Relaxed structures: I41/amd Mg2NF(001) on P4/nmm LaOF(001)

1 cell of Mg2NF(001) on 1 of LaOF(001), with [010] along [100]; the film is strained by −2.3% and −2.3% in the plane and +2.2% along its normal. The learned potential PET-MAD placed the film on the substrate, for up to three pairs of terminations. DFT then relaxed up to 6 Å on each side of the interface, with the rest of the substrate held and the rest of the film rigid, and the same atoms of each slab alone.

The interface (16 F, 8 La, 16 Mg, 8 N and 8 O atoms), relaxed in r2SCAN+rVV10:
56
Lattice="4.0587 0 0 0 4.0587 0 0 0 56" pbc="T T F"
F 0.025 4.056 6.552
La 4.057 2.022 7.908
O 2.029 2.029 9.063
O 4.058 0.001 9.303
La 2.024 4.058 10.442
F 0 0 12.103
F 2.029 2.029 12.103
La 0 2.029 13.747
O 0 0 15.002
O 2.029 2.029 15.002
La 2.029 0 16.256
F 0 0 17.9
F 2.029 2.029 17.9
La 0 2.029 19.544
O 0 0 20.799
O 2.029 2.029 20.799
La 2.029 0 22.053
F 0 0 23.697
F 2.029 2.029 23.697
La 4.056 2.014 25.343
O 4.055 0.006 26.569
O 2.026 2.002 26.611
La 2.026 3.956 27.828
F 4.05 2.435 28.689
Mg 4.048 2.437 30.615
F 4.047 0.417 30.717
N 2.018 2.467 31.138
Mg 2.018 0.435 31.501
Mg 2.016 2.467 33.27
N 2.016 0.438 33.67
F 4.046 2.467 33.791
Mg 4.045 0.437 34.111
Mg 2.016 0.438 35.852
F 2.016 2.468 36.248
N 4.045 0.438 36.251
Mg 4.045 2.467 36.649
Mg 4.045 0.437 38.402
F 2.015 0.436 38.803
N 4.045 2.467 38.801
Mg 2.016 2.466 39.2
Mg 4.045 2.467 40.953
F 4.045 0.438 41.349
N 2.016 2.467 41.352
Mg 2.016 0.438 41.75
Mg 2.015 2.467 43.504
N 2.015 0.437 43.903
F 4.045 2.465 43.904
Mg 4.045 0.437 44.301
Mg 2.016 0.437 46.032
F 2.014 2.467 46.36
N 4.045 0.435 46.462
Mg 4.044 2.465 46.865
Mg 4.043 0.436 48.711
N 4.043 2.466 48.964
Mg 2.014 2.464 49.415
F 2.011 0.434 49.462

The strained slab of I41/amd Mg2NF(001) alone (8 F, 16 Mg and 8 N atoms), relaxed in r2SCAN+rVV10:
32
Lattice="4.0587 0 0 0 4.0587 0 0 0 32" pbc="T T F"
F 4.041 0.422 6.633
Mg 4.041 2.452 6.666
N 2.012 2.451 7.095
Mg 2.012 0.422 7.37
Mg 2.013 2.451 9.207
N 2.013 0.422 9.596
F 4.042 2.452 9.687
Mg 4.042 0.422 10.036
Mg 2.013 0.423 11.774
N 4.042 0.422 12.174
F 2.013 2.452 12.171
Mg 4.042 2.452 12.572
Mg 4.042 0.422 14.325
F 2.013 0.421 14.726
N 4.042 2.451 14.724
Mg 2.013 2.451 15.123
Mg 4.043 2.452 16.876
F 4.043 0.423 17.272
N 2.013 2.452 17.275
Mg 2.013 0.422 17.673
Mg 2.013 2.451 19.427
N 2.013 0.422 19.825
F 4.042 2.45 19.827
Mg 4.042 0.422 20.224
Mg 2.014 0.422 21.956
F 2.011 2.452 22.283
N 4.042 0.42 22.385
Mg 4.041 2.45 22.788
Mg 4.04 0.42 24.634
N 4.04 2.45 24.887
Mg 2.011 2.449 25.338
F 2.008 0.418 25.385
